Relaxed structures from a DFT study of one K atom on free-standing graphene with a four-atom hole (one C and its three neighbours) whose 6 rim atoms each carry one H

They can include metastable forms and reference structures, such as a clean host or a free molecule. Learned potentials proposed many of the starting structures, and made any amorphous part.

A slab (C68H6K, net moment 1 μB), relaxed in r2SCAN+rVV10:
75
Lattice="14.7285 0 0 -7.3642 12.7552 0 0 0 14" pbc="T T F"
H -6.216 11.35 5.291
C 8.558 10.424 5.836
H 6.094 11.555 5.889
C 7.325 9.827 6.195
C -4.931 9.885 6.229
C 6.103 10.528 6.23
C -3.711 10.648 6.435
H 0.392 1.681 6.499
H -5.849 12.439 6.478
C 2.487 0.115 6.616
C 7.343 8.477 6.638
C 9.807 8.498 6.6
C -3.717 12.09 6.58
C 8.578 7.792 6.721
C 4.913 9.945 6.696
C -2.485 9.951 6.653
C 4.892 0.034 6.773
C 2.482 1.501 6.8
C 1.282 2.216 6.791
C -3.695 7.815 6.796
C -2.468 8.53 6.774
C -1.249 10.659 6.787
C -1.246 12.08 6.814
C 7.345 0.033 6.933
C 4.902 1.45 6.925
C 8.575 6.395 6.935
C -1.244 7.828 6.939
C 6.118 7.81 6.863
C -0.015 8.536 6.949
C 4.897 8.527 6.877
C -0.017 9.954 6.9
C 7.345 1.448 7.006
C 3.699 2.188 6.965
C 6.125 2.157 7.012
C 7.347 5.695 7.019
C 9.8 5.699 7.017
C 6.122 6.403 7.016
C 11.027 6.408 6.979
C 1.215 7.83 7.022
C 3.671 7.832 7.024
C 2.445 8.54 6.992
C 2.461 9.965 6.97
C 1.216 10.666 6.965
C 3.692 10.674 6.951
C 1.211 12.082 6.984
C 9.796 0.037 7.116
C 8.564 2.16 7.094
C 1.216 3.574 7.089
C 3.678 3.593 7.082
C 6.121 3.575 7.074
C 8.568 3.576 7.103
C 2.448 4.296 7.141
C 4.902 4.294 7.103
C 7.344 4.282 7.076
C 9.791 4.29 7.126
C -2.476 5.703 7.105
C 4.897 5.706 7.102
C -1.248 6.413 7.088
C 1.212 6.413 7.11
C 3.671 6.417 7.113
C 9.786 1.455 7.175
C 11.009 3.589 7.249
C -0.02 5.695 7.168
C 2.442 5.71 7.155
C 3.677 12.093 7.196
C 10.986 2.18 7.319
C -0.025 4.28 7.263
C 12.239 4.297 7.266
C -1.27 3.581 7.454
C 12.173 0.075 7.572
C 12.185 1.479 7.604
C 13.363 2.224 7.798
H 5.732 12.31 7.788
H -0.495 1.702 8.166
K -5.797 10.763 8.709

A slab (C68H6K, net moment 1 μB), relaxed in r2SCAN+rVV10:
75
Lattice="14.7285 0 0 -7.3642 12.7552 0 0 0 14" pbc="T T F"
K -0.831 2.345 5.287
H -6.153 11.529 5.884
C 8.591 10.503 6.219
H 6.147 11.6 6.212
C 7.358 9.848 6.386
C 6.135 10.538 6.416
C 7.364 8.454 6.642
C -4.915 9.898 6.551
C 8.596 7.768 6.702
C 9.823 8.48 6.704
C 7.372 1.414 6.838
C 6.152 2.125 6.85
C 7.363 4.246 6.846
C 7.363 5.659 6.822
C 6.135 6.363 6.843
C 8.593 6.361 6.803
C 6.134 7.774 6.775
C 4.912 8.492 6.844
C -2.46 9.918 6.823
C 4.929 9.921 6.776
C -3.688 10.623 6.75
C -1.217 12.041 6.822
C 0.01 12.751 6.841
C 4.934 1.415 6.904
C 8.589 2.127 6.907
C 6.139 3.54 6.867
C 8.589 3.541 6.897
C 4.913 4.252 6.943
C 4.909 5.663 6.941
C 9.819 5.663 6.908
C -3.68 7.786 6.855
C -2.452 8.495 6.885
C 0.006 9.919 6.948
C -1.222 10.624 6.87
C -3.676 12.049 6.941
C 1.236 12.044 6.928
C -2.438 12.754 6.857
C 3.729 2.136 7.043
C 9.81 4.255 6.982
C 3.683 6.37 7.026
C 11.046 6.372 6.961
C -1.224 7.79 7.028
C 3.687 7.789 6.976
C 0.003 8.5 7.022
C 2.463 8.501 7.001
C 2.477 9.929 6.994
C 1.236 10.628 6.97
C 3.706 10.642 7.017
C 9.815 0.004 7.068
C 9.805 1.42 7.067
C 3.691 3.547 7.063
C -2.46 5.673 7.15
C 1.231 7.789 7.069
C 2.531 1.424 7.25
C 11.02 3.559 7.205
C 2.459 4.247 7.219
C 2.457 5.662 7.159
C -1.228 6.378 7.187
C 1.225 6.37 7.187
C 2.552 0.027 7.271
C 10.994 2.148 7.296
C 12.245 4.27 7.342
C -0.006 5.654 7.321
C 3.683 12.066 7.266
C 1.336 2.124 7.445
C 1.234 3.519 7.437
H 0.483 1.498 7.614
C -0.017 4.246 7.553
H -5.714 12.277 7.58
C 12.141 0.051 7.741
C -1.293 3.571 7.738
C 12.147 1.46 7.761
C 13.273 2.231 8.137
H 5.656 12.287 8.1
H -0.694 1.734 8.713
